Relaxed structures from a DFT study of N on O's site in amorphous InGaZnO4 of low density (4.75 g/cm³)

They can include metastable forms and reference structures, such as a clean host or a free molecule. Learned potentials proposed many of the starting structures, and made any amorphous part.

A periodic cell (24 Ga, 24 In, 96 O and 24 Zn atoms), relaxed in r2SCAN:
168
Lattice="13.9776 0 0 0 13.9776 0 0 0 13.9776" pbc="T T T"
O 1.912 1.554 0.102
In 5.836 4.018 0.148
In 0.612 4.333 0.209
O 13.418 10.367 0.233
O 10.539 12.577 0.233
O 13.183 0.239 0.26
O 12.847 2.98 0.252
Zn 3.618 0.384 0.422
O 2.358 5.67 0.584
O 10.752 5.362 0.738
Ga 10.732 7.682 0.934
Ga 8.909 5.541 1.05
O 8.87 7.378 1.018
O 10.391 9.552 0.958
In 11.703 11.054 1.2
O 7.701 11.427 1.194
In 5.3 7.468 1.404
In 0.808 12.108 1.394
Ga 12.864 1.567 1.538
Zn 10.946 3.611 1.475
O 6.403 9.148 1.648
In 8.474 9.415 1.641
O 3.392 8.336 1.667
Ga 2.079 7.014 1.774
O 0.35 7.694 1.923
O 4.395 11.413 1.872
O 2.286 13.481 1.883
O 4.712 0.702 1.976
Zn 1.834 1.371 2.146
Ga 6.142 10.973 2.092
O 5.772 3.577 2.189
O 0.272 4.626 2.278
O 1.525 10.442 2.333
O 12.921 12.383 2.309
Ga 3.277 10.048 2.491
O 2.893 2.928 2.572
O 11.478 7.298 2.576
O 11.566 2.307 2.662
O 8.658 4.834 2.76
O 0.1 1.515 2.876
Ga 4.661 2.279 2.909
Zn 3.902 13.155 2.918
O 5.564 6.362 3.133
In 13.09 6.138 3.158
Zn 0.257 9.291 3.265
Ga 1.871 4.226 3.351
Zn 6.78 4.735 3.353
O 2.363 6.11 3.374
O 12.366 9.984 3.423
O 9.139 9.545 3.624
O 6.42 10.998 3.94
Ga 12.544 11.759 4.012
Ga 4.043 6.047 4.202
O 3.792 9.825 4.219
In 13.04 2.74 4.268
In 11.041 8.504 4.264
O 11.972 4.633 4.462
In 9.863 4.91 4.463
O 10.997 12.578 4.609
O 5.011 1.994 4.683
O 0.836 3.749 4.786
Ga 7.845 10.179 4.76
O 3.93 13.007 4.777
O 3.534 4.461 4.962
O 12.894 7.18 5.005
O 1.022 9.243 5.05
O 9.964 6.844 5.138
O 6.593 5.124 5.291
Zn 6.275 7.142 5.261
Zn 2.985 8.587 5.403
In 4.776 11.216 5.356
O 4.396 7.27 5.461
O 13.488 12.217 5.503
Zn 5.101 3.59 5.72
O 7.341 8.654 5.745
Zn 12.03 13.744 5.746
Zn 4.666 0.447 5.82
O 9.123 3.523 5.779
O 12.598 1.579 5.924
O 8.36 11.544 5.902
Zn 10.298 11.429 5.954
Zn 1.965 4.497 6.137
O 10.567 9.46 6.136
Zn 12.407 5.579 6.211
O 7.438 0.824 6.285
Zn 0.466 10.786 6.264
Zn 9.166 1.738 6.46
In 0.342 7.771 6.474
Ga 7.497 12.972 6.643
In 9.056 7.948 6.658
O 5.733 12.502 6.749
O 0.357 5.646 6.92
In 7.602 4.37 7.025
O 2.293 8.047 7.145
O 10.457 0.475 7.197
O 4.381 10.189 7.311
O 13.442 9.336 7.537
O 5.717 3.505 7.576
O 8.444 6.136 7.647
O 4.59 1.091 7.674
O 1.727 11.088 7.752
O 10.77 11.704 7.85
O 11.573 5.404 7.925
In 12.124 1.67 7.955
O 2.449 4.172 7.958
Ga 2.82 9.531 8.041
In 11.436 9.679 8.176
In 6.673 1.375 8.252
Zn 4.901 11.764 8.283
O 8.287 2.789 8.377
Zn 3.965 3.095 8.421
O 7.975 13.287 8.414
Ga 0.78 4.686 8.491
O 10.151 8.027 8.493
Ga 9.795 13.164 8.461
O 2.128 0.102 8.62
Ga 10.025 6.171 8.628
O 13.775 3.054 8.742
O 13.166 0.206 8.984
Ga 2.025 12.332 9.121
Zn 0.302 10.015 9.297
Ga 3.937 0.471 9.358
O 11.071 2.671 9.389
In 0.869 1.395 9.573
O 3.87 12.518 9.623
O 2.141 9.335 9.732
Ga 9.377 3.272 9.792
In 12.15 4.428 9.813
O 12.436 10.423 9.843
O 0.006 5.541 9.914
O 3.158 2.136 9.989
In 12.393 12.529 9.998
O 5.75 0.831 10.061
O 9.894 5.046 10.057
O 10.421 13.364 10.142
O 0.704 11.838 10.291
Zn 2.204 8.226 11.211
O 8.805 2.415 11.31
Zn 9.517 0.496 11.43
O 1.057 1.126 11.579
Zn 0.952 5.612 11.566
O 2.728 6.528 11.717
O 11.916 4.199 11.891
In 6.234 0.747 12.085
In 2.873 2.35 12.147
O 12.612 12.373 12.069
O 11.305 0.987 12.222
O 0.861 9.081 12.289
In 0.275 11.088 12.27
O 1.518 3.952 12.388
O 8.038 13.705 12.51
O 4.235 0.692 12.635
Ga 11.58 2.678 12.834
O 4.214 3.874 12.833
Zn 11.897 5.738 13.041
Ga 8.473 3.022 13.059
Ga 3.49 5.563 13.081
Ga 0.813 0.344 13.179
O 13.864 6.11 13.216
Ga 11.765 13.499 13.203
O 6.808 2.313 13.316
O 11.712 7.642 13.391
O 1.303 12.546 13.377
O 7.879 4.669 13.799
In 13.687 8.222 13.797
O 10.05 2.741 13.919
O 5.135 6.108 13.897
Zn 8.588 12.625 13.969

A periodic cell (24 Ga, 24 In, 1 N, 95 O and 24 Zn atoms, charge +1), relaxed in r2SCAN:
168
Lattice="13.9776 0 0 0 13.9776 0 0 0 13.9776" pbc="T T T"
O 9.978 2.647 0.036
O 1.865 1.625 0.085
In 5.851 4.059 0.081
Zn 8.603 12.637 0.051
O 13.206 0.238 0.237
In 0.652 4.275 0.164
O 13.42 10.411 0.212
O 10.56 12.617 0.243
O 12.837 2.958 0.286
Zn 3.59 0.425 0.417
O 2.367 5.695 0.518
O 10.792 5.279 0.826
Ga 10.722 7.803 0.913
O 10.377 9.643 0.937
O 8.895 7.398 0.983
Ga 8.955 5.559 1.056
In 11.731 11.108 1.213
O 7.746 11.46 1.288
In 5.318 7.503 1.382
In 0.842 12.132 1.371
Ga 12.882 1.522 1.556
Zn 10.895 3.528 1.564
O 3.404 8.368 1.613
O 6.427 9.172 1.602
Ga 2.086 7.048 1.708
In 8.486 9.427 1.671
O 4.729 0.756 1.937
O 0.352 7.726 1.857
O 4.436 11.431 1.912
O 2.324 13.51 1.874
Zn 1.854 1.402 2.137
O 5.784 3.626 2.114
Ga 6.174 10.972 2.14
O 0.309 4.625 2.224
O 1.538 10.46 2.314
O 12.961 12.447 2.305
O 2.901 2.962 2.546
O 11.439 7.344 2.542
Ga 3.291 10.065 2.478
O 11.565 2.204 2.692
O 8.647 4.891 2.782
O 0.13 1.524 2.888
Ga 4.686 2.337 2.854
Zn 3.961 13.204 2.908
In 13.068 6.144 2.978
O 5.538 6.378 3.09
Ga 1.902 4.287 3.32
Zn 6.749 4.772 3.318
O 2.359 6.178 3.322
Zn 0.282 9.301 3.265
O 12.396 10.049 3.408
O 9.197 9.396 3.653
O 6.485 10.85 3.981
Ga 12.598 11.825 4.006
In 13.059 2.756 4.248
Ga 4.032 6.117 4.158
O 3.781 9.823 4.212
O 11.947 4.613 4.305
In 11.145 8.519 4.264
In 9.817 4.791 4.475
O 5.12 2.092 4.617
O 11.044 12.587 4.66
O 4.217 13.058 4.749
O 0.839 3.83 4.769
O 3.523 4.484 4.84
O 13.005 7.287 4.776
Ga 7.912 10.042 4.806
O 1.04 9.311 5.057
O 6.648 5.128 5.265
In 4.817 11.179 5.342
O 10.382 6.599 5.398
Zn 6.28 7.091 5.4
Zn 2.998 8.603 5.435
O 4.405 7.27 5.476
O 13.553 12.301 5.487
Zn 4.991 0.517 5.749
Zn 5.088 3.665 5.671
O 9.048 3.453 5.814
O 7.488 8.506 5.789
Zn 12.092 13.779 5.775
O 12.617 1.632 5.93
Zn 12.212 5.776 5.939
O 8.466 11.421 5.904
Zn 10.397 11.371 5.966
Zn 2.066 4.267 6.102
O 7.382 0.64 6.238
O 10.624 9.374 6.181
Zn 0.477 10.835 6.244
Zn 9.061 1.645 6.388
In 0.29 7.816 6.418
Ga 7.544 12.797 6.636
In 9.205 7.786 6.692
O 5.839 12.238 6.829
O 13.832 5.788 7.008
In 7.505 4.319 7.077
O 2.228 7.979 7.135
O 10.434 0.516 7.208
O 4.308 10.091 7.272
O 5.498 3.806 7.537
O 13.42 9.37 7.523
O 4.781 1.015 7.643
O 8.398 6.086 7.647
O 1.707 11.085 7.744
In 12.013 1.863 7.905
O 2.353 4.335 7.922
O 10.822 11.687 7.866
Ga 2.752 9.482 8.023
In 11.444 9.63 8.243
Zn 4.852 11.63 8.3
In 6.778 1.081 8.361
O 8.104 2.712 8.419
Ga 0.663 4.843 8.388
O 11.155 4.837 8.371
O 8.025 13.205 8.405
Ga 9.853 13.16 8.446
Zn 3.97 3.318 8.533
O 10.301 7.813 8.534
O 2.136 0.134 8.552
O 13.817 3.124 8.796
O 13.039 0.386 8.989
N 10.926 3.402 8.951
Ga 9.735 6.087 8.96
Ga 2.028 12.356 9.076
Ga 3.961 0.493 9.265
Zn 0.285 10.051 9.28
In 0.867 1.396 9.518
O 3.848 12.523 9.57
O 2.103 9.356 9.723
Ga 9.175 3.387 9.825
O 3.192 2.19 9.905
O 0.033 5.62 9.943
O 12.437 10.443 9.874
In 12.415 12.58 9.967
O 5.731 0.722 10.12
O 10.435 13.406 10.133
In 12.489 4.219 10.155
O 0.672 11.918 10.238
O 9.064 5.136 10.313
Zn 2.212 8.273 11.21
O 8.908 2.368 11.322
Zn 9.5 0.451 11.47
O 1.119 1.092 11.517
Zn 1.026 5.678 11.593
O 2.772 6.579 11.697
O 11.698 4.2 12.013
O 12.619 12.407 12.036
In 6.204 0.71 12.134
In 2.866 2.388 12.094
O 11.321 1.003 12.202
In 0.275 11.129 12.243
O 1.366 3.886 12.254
O 0.867 9.123 12.276
O 4.198 0.744 12.639
O 8.024 13.694 12.558
O 4.168 3.932 12.805
Ga 11.507 2.639 12.962
Ga 8.482 3.037 13.04
Ga 0.825 0.373 13.145
Ga 3.561 5.658 13.068
O 6.789 2.372 13.214
Zn 11.904 5.731 13.182
O 13.861 6.096 13.212
Ga 11.78 13.511 13.189
O 11.721 7.652 13.403
O 1.325 12.575 13.352
O 7.921 4.672 13.817
In 13.692 8.258 13.768
O 5.195 6.16 13.851

A periodic cell (24 Ga, 24 In, 1 N, 95 O and 24 Zn atoms, charge +1), relaxed in HSE06:
168
Lattice="13.9776 0 0 0 13.9776 0 0 0 13.9776" pbc="T T T"
O 9.962 2.656 0.018
Zn 8.582 12.634 0.044
O 1.887 1.576 0.105
In 5.851 4.073 0.065
O 13.399 10.376 0.15
O 13.186 0.273 0.232
In 0.624 4.338 0.169
O 10.555 12.627 0.17
O 12.835 2.986 0.28
Zn 3.596 0.423 0.441
O 2.352 5.729 0.489
O 10.77 5.284 0.814
Ga 10.733 7.798 0.943
O 8.905 7.407 0.997
O 10.386 9.638 0.987
Ga 8.945 5.573 1.055
In 11.724 11.12 1.07
In 5.312 7.511 1.338
O 7.756 11.447 1.296
In 0.868 12.135 1.397
Ga 12.88 1.565 1.547
Zn 10.838 3.528 1.561
O 3.415 8.376 1.628
O 6.436 9.164 1.56
Ga 2.09 7.063 1.696
In 8.489 9.418 1.688
O 0.35 7.714 1.832
O 4.451 11.428 1.92
O 2.323 13.499 1.941
O 4.724 0.767 1.959
O 5.786 3.632 2.088
Ga 6.182 10.952 2.135
Zn 1.842 1.396 2.166
O 0.297 4.652 2.226
O 12.947 12.361 2.239
O 1.541 10.438 2.282
Ga 3.296 10.075 2.486
O 2.89 2.963 2.572
O 11.439 7.324 2.569
O 11.565 2.23 2.688
Ga 4.688 2.36 2.847
O 8.654 4.895 2.785
O 0.103 1.527 2.9
Zn 3.988 13.209 2.943
In 13.066 6.146 3.009
O 5.511 6.361 3.019
Zn 0.298 9.264 3.244
Ga 1.897 4.302 3.325
Zn 6.741 4.792 3.308
O 2.365 6.182 3.294
O 12.431 9.977 3.474
O 9.195 9.368 3.661
O 6.49 10.798 3.97
Ga 12.652 11.746 3.952
Ga 4.041 6.132 4.119
O 3.733 9.896 4.237
In 13.039 2.772 4.252
O 11.901 4.594 4.343
In 11.139 8.504 4.289
In 9.781 4.813 4.502
O 5.14 2.157 4.607
O 0.813 3.848 4.756
O 3.49 4.528 4.843
O 12.988 7.245 4.81
Ga 7.945 10.067 4.815
O 11.273 12.629 4.773
O 4.336 13.075 4.774
O 1.057 9.224 5.037
O 6.617 5.178 5.265
In 4.85 11.174 5.349
O 13.843 12.262 5.264
O 10.349 6.614 5.414
O 4.409 7.302 5.417
Zn 2.997 8.608 5.439
Zn 6.276 7.136 5.464
Zn 5.1 0.576 5.731
Zn 5.052 3.72 5.673
Zn 12.613 13.746 5.663
O 8.963 3.487 5.812
O 7.493 8.557 5.83
O 8.529 11.515 5.799
O 12.699 1.618 5.955
Zn 12.187 5.749 5.97
Zn 10.443 11.452 5.999
Zn 2.035 4.299 6.1
O 7.322 0.617 6.247
O 10.607 9.403 6.19
Zn 0.583 10.782 6.189
Zn 8.979 1.682 6.403
In 0.284 7.785 6.433
Ga 7.554 12.786 6.644
In 9.196 7.813 6.706
O 5.93 12.061 6.867
O 13.825 5.762 7.028
In 7.446 4.361 7.092
O 2.214 7.956 7.14
O 4.282 10.055 7.282
O 10.296 0.641 7.351
O 5.444 3.869 7.54
O 13.41 9.36 7.492
O 4.811 0.979 7.658
O 8.356 6.12 7.651
O 1.697 11.056 7.764
In 11.96 1.823 7.896
O 2.309 4.307 7.926
O 10.819 11.718 7.91
Ga 2.749 9.44 8.043
In 11.441 9.635 8.224
O 11.098 4.841 8.31
Zn 4.881 11.566 8.328
In 6.78 1.056 8.401
O 8.024 2.747 8.432
Ga 0.627 4.793 8.404
O 8.008 13.197 8.414
O 10.284 7.829 8.535
Ga 9.835 13.193 8.486
O 2.117 0.124 8.598
Zn 3.947 3.358 8.579
O 13.784 3.071 8.831
N 10.902 3.442 8.885
Ga 9.709 6.103 8.944
O 12.994 0.33 8.965
Ga 2.039 12.333 9.088
Ga 3.963 0.492 9.268
Zn 0.286 10.046 9.254
In 0.797 1.331 9.543
O 3.854 12.512 9.547
O 2.097 9.327 9.729
Ga 9.158 3.397 9.793
O 3.227 2.179 9.934
O 13.962 5.564 9.949
O 12.431 10.422 9.853
In 12.37 12.534 9.972
O 5.735 0.693 10.142
In 12.432 4.19 10.133
O 0.68 11.892 10.246
O 10.405 13.355 10.187
O 9.07 5.144 10.299
Zn 2.232 8.268 11.232
O 8.922 2.39 11.303
Zn 9.483 0.464 11.487
O 1.094 1.108 11.536
Zn 1.017 5.641 11.574
O 2.764 6.546 11.662
O 11.693 4.202 11.999
O 12.647 12.417 12.031
In 6.188 0.719 12.147
In 2.869 2.375 12.105
O 11.321 1.034 12.189
In 0.302 11.128 12.244
O 1.398 3.886 12.312
O 0.905 9.127 12.303
O 7.995 13.708 12.57
O 4.2 0.741 12.659
O 4.171 3.922 12.809
Ga 11.502 2.66 12.966
Ga 8.475 3.063 13.012
Ga 3.549 5.64 13.044
Ga 0.821 0.371 13.161
O 6.786 2.402 13.174
Zn 11.87 5.747 13.161
O 13.836 6.104 13.18
Ga 11.792 13.542 13.152
O 11.714 7.665 13.423
O 1.308 12.573 13.383
In 13.689 8.249 13.742
O 7.915 4.687 13.813
O 5.179 6.169 13.819

A periodic cell (24 Ga, 24 In, 96 O and 24 Zn atoms), relaxed in HSE06:
168
Lattice="13.9776 0 0 0 13.9776 0 0 0 13.9776" pbc="T T T"
O 1.948 1.517 0.104
In 5.841 4.025 0.133
O 12.843 3.006 0.239
In 0.592 4.384 0.202
O 13.398 10.346 0.201
O 10.546 12.58 0.202
O 13.185 0.269 0.259
Zn 3.645 0.386 0.424
O 2.344 5.705 0.557
O 10.743 5.365 0.732
Ga 10.736 7.69 0.944
Ga 8.91 5.553 1.048
O 8.878 7.386 1.017
O 10.389 9.557 0.989
In 11.702 11.058 1.135
O 7.7 11.417 1.201
In 5.293 7.471 1.388
In 0.82 12.116 1.423
Ga 12.873 1.606 1.527
Zn 10.916 3.603 1.466
O 6.406 9.139 1.613
In 8.472 9.411 1.646
O 3.4 8.338 1.691
Ga 2.075 7.026 1.769
O 0.347 7.694 1.903
O 4.401 11.406 1.875
O 2.278 13.476 1.929
O 4.711 0.71 1.988
Ga 6.141 10.953 2.091
Zn 1.844 1.372 2.155
O 5.786 3.573 2.165
O 0.267 4.658 2.266
O 1.52 10.429 2.31
O 12.915 12.336 2.285
Ga 3.272 10.056 2.497
O 2.896 2.937 2.584
O 11.476 7.29 2.584
O 11.575 2.319 2.659
O 8.672 4.846 2.763
O 0.102 1.554 2.865
Ga 4.67 2.295 2.902
Zn 3.914 13.154 2.928
O 5.545 6.338 3.087
In 13.079 6.137 3.169
Ga 1.859 4.234 3.339
Zn 6.783 4.749 3.341
Zn 0.25 9.284 3.258
O 2.369 6.105 3.351
O 12.364 9.959 3.454
O 9.113 9.512 3.628
O 6.399 10.947 3.941
Ga 12.534 11.734 3.994
Ga 4.047 6.053 4.172
O 3.739 9.893 4.242
In 13.036 2.74 4.275
In 11.03 8.497 4.263
O 11.956 4.623 4.47
In 9.854 4.908 4.476
O 11.019 12.575 4.614
O 5.023 2.031 4.676
O 0.825 3.764 4.77
Ga 7.835 10.164 4.768
O 3.975 13.024 4.79
O 3.533 4.492 4.97
O 12.903 7.162 5.007
O 1.008 9.227 5.049
O 9.969 6.836 5.146
O 6.595 5.141 5.296
Zn 6.264 7.145 5.331
O 4.389 7.298 5.407
Zn 2.971 8.603 5.397
In 4.779 11.228 5.373
O 13.516 12.21 5.456
Zn 5.098 3.624 5.723
Zn 12.092 13.73 5.727
Zn 4.664 0.491 5.814
O 9.101 3.526 5.78
O 7.353 8.651 5.779
O 12.612 1.576 5.927
Zn 10.284 11.426 5.943
O 8.354 11.559 5.863
Zn 1.959 4.51 6.129
O 10.562 9.45 6.13
Zn 12.405 5.576 6.22
O 7.425 0.809 6.313
Zn 0.477 10.782 6.255
Zn 9.153 1.73 6.463
In 0.334 7.769 6.476
In 9.07 7.945 6.661
Ga 7.494 12.955 6.666
O 5.751 12.448 6.785
O 0.351 5.642 6.931
In 7.598 4.378 7.031
O 2.28 8.042 7.134
O 10.462 0.485 7.212
O 4.368 10.167 7.322
O 13.428 9.32 7.537
O 5.715 3.52 7.581
O 8.445 6.139 7.647
O 4.59 1.095 7.681
O 1.715 11.073 7.772
O 10.759 11.691 7.835
O 11.569 5.439 7.945
In 12.134 1.648 7.96
O 2.439 4.157 7.951
Ga 2.813 9.51 8.049
In 11.43 9.685 8.171
In 6.662 1.389 8.252
Zn 4.931 11.707 8.32
O 8.265 2.8 8.383
Zn 3.962 3.106 8.449
O 7.997 13.268 8.419
Ga 0.772 4.656 8.483
O 10.139 8.044 8.498
Ga 9.812 13.157 8.46
Ga 10.015 6.189 8.644
O 2.125 0.088 8.656
O 13.785 3.017 8.744
O 13.159 0.191 9.004
Ga 2.037 12.313 9.14
O 11.067 2.704 9.335
Zn 0.301 10.014 9.289
Ga 3.943 0.465 9.36
In 0.859 1.369 9.593
O 3.879 12.512 9.621
O 2.142 9.311 9.732
Ga 9.375 3.281 9.78
In 12.139 4.434 9.803
O 12.431 10.436 9.825
O 0.004 5.497 9.911
O 3.175 2.123 10.009
In 12.394 12.52 10.023
O 5.765 0.823 10.053
O 9.876 5.052 10.056
O 10.431 13.35 10.144
O 0.722 11.815 10.314
Zn 2.226 8.233 11.235
O 8.827 2.423 11.301
Zn 9.515 0.488 11.43
O 1.062 1.126 11.593
Zn 0.967 5.585 11.554
O 2.738 6.513 11.698
O 11.892 4.205 11.872
In 6.237 0.75 12.073
O 12.64 12.384 12.082
O 11.302 0.998 12.226
In 2.879 2.346 12.158
O 0.891 9.09 12.317
In 0.297 11.088 12.289
O 1.52 3.939 12.419
O 8.023 13.704 12.508
O 4.256 0.696 12.633
Ga 11.573 2.692 12.827
O 4.212 3.875 12.842
Ga 8.471 3.04 13.037
Zn 11.875 5.749 13.028
Ga 3.493 5.565 13.074
Ga 0.824 0.338 13.19
O 13.847 6.12 13.183
Ga 11.781 13.518 13.199
O 6.806 2.338 13.271
O 11.712 7.653 13.402
O 1.295 12.54 13.411
O 7.879 4.676 13.802
In 13.685 8.221 13.782
O 10.04 2.747 13.904
O 5.134 6.115 13.886
Zn 8.582 12.62 13.968

A periodic cell (24 Ga, 24 In, 1 N, 95 O and 24 Zn atoms, net moment 1 μB), relaxed in r2SCAN:
168
Lattice="13.9776 0 0 0 13.9776 0 0 0 13.9776" pbc="T T T"
O 1.913 1.573 0.088
O 13.175 0.268 0.235
In 5.83 4.041 0.153
In 0.615 4.359 0.212
O 13.416 10.401 0.211
O 10.54 12.617 0.196
O 12.849 3.008 0.255
Zn 3.62 0.404 0.41
O 2.363 5.69 0.58
O 10.753 5.379 0.744
Ga 10.737 7.719 0.942
O 8.876 7.406 1.022
O 10.392 9.587 0.958
Ga 8.913 5.569 1.057
In 11.699 11.097 1.166
O 7.708 11.459 1.195
In 5.307 7.497 1.393
In 0.809 12.124 1.375
Ga 12.864 1.585 1.527
Zn 10.94 3.635 1.492
O 3.397 8.362 1.65
O 6.407 9.179 1.636
In 8.477 9.444 1.645
Ga 2.083 7.041 1.763
O 0.353 7.717 1.912
O 4.399 11.439 1.865
O 2.285 13.499 1.867
O 4.709 0.722 1.969
Zn 1.839 1.393 2.128
Ga 6.146 11.003 2.088
O 5.771 3.6 2.193
O 0.277 4.646 2.284
O 1.528 10.461 2.318
O 12.921 12.4 2.294
Ga 3.281 10.072 2.478
O 2.895 2.951 2.556
O 11.48 7.316 2.579
O 11.571 2.323 2.661
O 8.666 4.854 2.766
O 0.106 1.534 2.858
Ga 4.659 2.298 2.902
Zn 3.895 13.177 2.912
O 5.571 6.386 3.116
In 13.095 6.16 3.161
Zn 0.266 9.308 3.257
Ga 1.889 4.253 3.352
Zn 6.785 4.76 3.35
O 2.368 6.145 3.365
O 12.378 9.988 3.414
O 9.144 9.561 3.626
O 6.428 11.021 3.936
Ga 12.548 11.76 3.994
In 13.059 2.771 4.247
Ga 4.053 6.076 4.184
O 3.796 9.844 4.206
In 11.05 8.524 4.267
O 11.976 4.652 4.469
In 9.866 4.931 4.472
O 10.991 12.567 4.577
O 5.001 2.01 4.676
O 0.851 3.773 4.786
Ga 7.853 10.203 4.76
O 3.928 13.022 4.77
O 3.532 4.486 4.932
O 12.895 7.197 5.009
O 1.029 9.258 5.042
O 9.971 6.865 5.14
O 6.593 5.151 5.284
Zn 6.281 7.166 5.27
In 4.779 11.232 5.347
Zn 2.987 8.606 5.39
O 4.402 7.292 5.452
O 13.484 12.227 5.485
Zn 5.09 3.611 5.706
O 7.345 8.68 5.747
Zn 12.01 13.755 5.697
Zn 4.66 0.463 5.813
O 9.121 3.543 5.787
O 12.628 1.574 5.877
O 8.372 11.566 5.903
Zn 10.312 11.447 5.958
Zn 1.975 4.532 6.133
O 10.574 9.479 6.141
Zn 12.404 5.599 6.223
O 7.442 0.848 6.272
Zn 0.473 10.807 6.252
Zn 9.174 1.75 6.432
In 0.348 7.79 6.471
Ga 7.502 12.995 6.632
In 9.06 7.97 6.658
O 5.741 12.518 6.738
O 0.353 5.669 6.925
In 7.588 4.394 7.024
O 10.463 0.462 7.123
O 2.301 8.062 7.135
O 4.393 10.203 7.3
O 13.448 9.355 7.534
O 5.697 3.536 7.555
O 8.434 6.163 7.636
O 4.599 1.103 7.666
O 1.74 11.104 7.734
In 12.162 1.678 7.891
O 11.553 5.415 7.936
O 10.786 11.724 7.86
O 2.492 4.249 7.951
Ga 2.831 9.546 8.029
In 6.671 1.393 8.24
In 11.442 9.69 8.178
Zn 4.913 11.778 8.273
O 8.234 2.838 8.398
Zn 3.97 3.129 8.425
Ga 9.804 13.199 8.431
O 7.982 13.317 8.402
Ga 0.807 4.707 8.489
O 10.152 8.043 8.495
O 2.146 0.112 8.608
Ga 10.004 6.189 8.639
O 13.85 3.064 8.706
O 13.181 0.223 8.955
Ga 2.04 12.343 9.108
N 11.048 2.735 9.292
Zn 0.31 10.031 9.286
Ga 3.948 0.487 9.35
In 0.889 1.41 9.555
O 3.883 12.53 9.615
O 2.152 9.356 9.721
Ga 9.319 3.31 9.824
In 12.18 4.458 9.83
O 12.443 10.436 9.844
O 0.019 5.561 9.912
O 3.166 2.157 9.977
In 12.392 12.546 9.958
O 5.755 0.85 10.056
O 9.833 5.085 10.074
O 10.434 13.433 10.108
O 0.708 11.855 10.268
Zn 2.209 8.254 11.205
O 8.771 2.434 11.336
Zn 9.502 0.514 11.42
O 1.061 1.149 11.564
Zn 0.958 5.641 11.571
O 2.731 6.556 11.717
O 11.894 4.241 11.907
O 12.609 12.412 12.034
In 6.234 0.781 12.08
In 2.872 2.375 12.138
O 11.302 1.042 12.188
In 0.265 11.115 12.245
O 0.859 9.108 12.273
O 1.513 3.973 12.386
O 8.034 13.725 12.499
O 4.234 0.717 12.623
O 4.215 3.898 12.827
Ga 11.573 2.718 12.85
Ga 8.464 3.034 13.091
Ga 3.495 5.588 13.077
Zn 11.896 5.773 13.056
Ga 0.814 0.366 13.163
O 13.866 6.138 13.216
Ga 11.764 13.543 13.163
O 6.8 2.324 13.346
O 11.715 7.674 13.399
O 1.297 12.567 13.358
O 7.878 4.687 13.816
In 13.693 8.253 13.79
O 10.047 2.748 13.94
O 5.14 6.132 13.891
Zn 8.585 12.651 13.961
